Relaxed surfaces of LaGe2 (I41/amd)

Miller indices refer to the conventional cell with roughly a = 4.3 Å, c = 15.7 Å. A slab's termination, or an adsorbate's site, needn't be the most stable one. Unless it was free, the lattice is the bulk crystal's, which may come from another functional.

A (001) slab (16 Ge and 8 La atoms), relaxed in RPBE with the first 14 atoms held:
24
Lattice="6.1651 0 0 0 6.1651 0 0 0 31.4816" pbc="T T F"
Ge 3.853 0.771 11.78
Ge 0.771 3.853 11.78
La 0.771 0.771 13.074
La 3.853 3.853 13.074
Ge 3.853 0.771 14.367
Ge 0.771 3.853 14.367
Ge 5.394 2.312 15.741
Ge 2.312 5.394 15.741
La 2.312 2.312 17.034
La 5.394 5.394 17.034
Ge 5.394 2.312 18.327
Ge 2.312 5.394 18.327
Ge 0.771 0.771 19.701
Ge 3.853 3.853 19.701
Ge 2.312 2.312 8.092
La 5.394 2.312 9.367
La 2.312 5.394 9.367
Ge 5.394 5.394 10.289
Ge 2.312 2.312 10.536
La 3.82 0.804 20.914
La 0.804 3.82 20.914
Ge 0.76 0.76 22.231
Ge 3.864 3.864 22.231
Ge 5.394 5.394 23.432

A (001) slab (16 Ge and 8 La atoms), relaxed in RPBE with the first 13 atoms held:
24
Lattice="6.1651 0 0 0 6.1651 0 0 0 31.4816" pbc="T T F"
Ge 2.312 2.312 6.842
La 5.394 2.312 8.117
La 2.312 5.394 8.117
Ge 5.394 5.394 9.039
Ge 2.312 2.312 9.286
Ge 3.853 0.771 10.53
Ge 0.771 3.853 10.53
La 0.771 0.771 11.824
La 3.853 3.853 11.824
Ge 3.853 0.771 13.117
Ge 0.771 3.853 13.117
Ge 5.394 2.312 14.491
Ge 2.312 5.394 14.491
La 5.394 5.394 15.739
La 2.312 2.312 15.767
Ge 5.394 2.312 17.042
Ge 2.312 5.394 17.042
Ge 0.736 0.736 18.349
Ge 3.888 3.888 18.349
La 3.807 0.816 19.599
La 0.816 3.807 19.599
Ge 0.757 0.757 20.88
Ge 3.866 3.866 20.88
Ge 5.394 5.394 22.095

A (001) slab (16 Ge and 8 La atoms), relaxed in RPBE with the first 13 atoms held:
24
Lattice="6.1651 0 0 0 6.1651 0 0 0 31.4816" pbc="T T F"
Ge 5.394 5.394 6.799
Ge 0.76 0.76 8.001
Ge 3.864 3.864 8.001
La 3.82 0.804 9.318
La 0.804 3.82 9.318
Ge 0.771 0.771 10.53
Ge 3.853 3.853 10.53
Ge 5.394 2.312 11.904
Ge 2.312 5.394 11.904
La 2.312 2.312 13.197
La 5.394 5.394 13.197
Ge 5.394 2.312 14.491
Ge 2.312 5.394 14.491
Ge 3.845 0.779 15.851
Ge 0.779 3.845 15.851
La 0.775 0.775 17.075
La 3.849 3.849 17.075
Ge 3.952 0.672 18.426
Ge 0.672 3.952 18.426
Ge 2.312 2.312 19.518
Ge 5.394 5.394 20.024
La 5.394 2.312 20.814
La 2.312 5.394 20.814
Ge 2.312 2.312 21.983

A (001) slab with H added as an adsorbate (16 Ge, 1 H and 8 La atoms), relaxed in RPBE with the first 13 atoms held:
25
Lattice="6.1651 0 0 0 6.1651 0 0 0 31.4816" pbc="T T F"
Ge 5.394 5.394 6.799
Ge 0.76 0.76 8.001
Ge 3.864 3.864 8.001
La 3.82 0.804 9.318
La 0.804 3.82 9.318
Ge 0.771 0.771 10.53
Ge 3.853 3.853 10.53
Ge 5.394 2.312 11.904
Ge 2.312 5.394 11.904
La 2.312 2.312 13.197
La 5.394 5.394 13.197
Ge 5.394 2.312 14.491
Ge 2.312 5.394 14.491
Ge 3.849 0.774 15.882
Ge 0.774 3.849 15.882
La 0.784 0.784 17.117
La 3.834 3.834 17.114
Ge 3.995 0.627 18.481
Ge 0.627 3.995 18.481
Ge 2.308 2.308 19.539
Ge 5.424 5.424 20.19
La 5.35 2.353 20.822
La 2.353 5.35 20.822
Ge 2.192 2.192 22.062
H 3.39 3.39 22.213

A (001) slab with H added as an adsorbate (16 Ge, 1 H and 8 La atoms), relaxed in RPBE with the first 13 atoms held:
25
Lattice="6.1651 0 0 0 6.1651 0 0 0 31.4816" pbc="T T F"
Ge 2.312 2.312 6.842
La 5.394 2.312 8.117
La 2.312 5.394 8.117
Ge 5.394 5.394 9.039
Ge 2.312 2.312 9.286
Ge 3.853 0.771 10.53
Ge 0.771 3.853 10.53
La 0.771 0.771 11.824
La 3.853 3.853 11.824
Ge 3.853 0.771 13.117
Ge 0.771 3.853 13.117
Ge 5.394 2.312 14.491
Ge 2.312 5.394 14.491
La 5.4 5.387 15.748
La 2.315 2.307 15.807
Ge 5.405 2.276 17.062
Ge 2.343 5.379 17.061
Ge 0.766 0.711 18.409
Ge 3.919 3.865 18.408
La 0.808 3.816 19.623
La 3.84 0.784 19.677
Ge 0.748 0.88 20.913
Ge 3.741 3.875 20.912
Ge 5.742 5.044 22.035
H 4.997 5.79 23.198
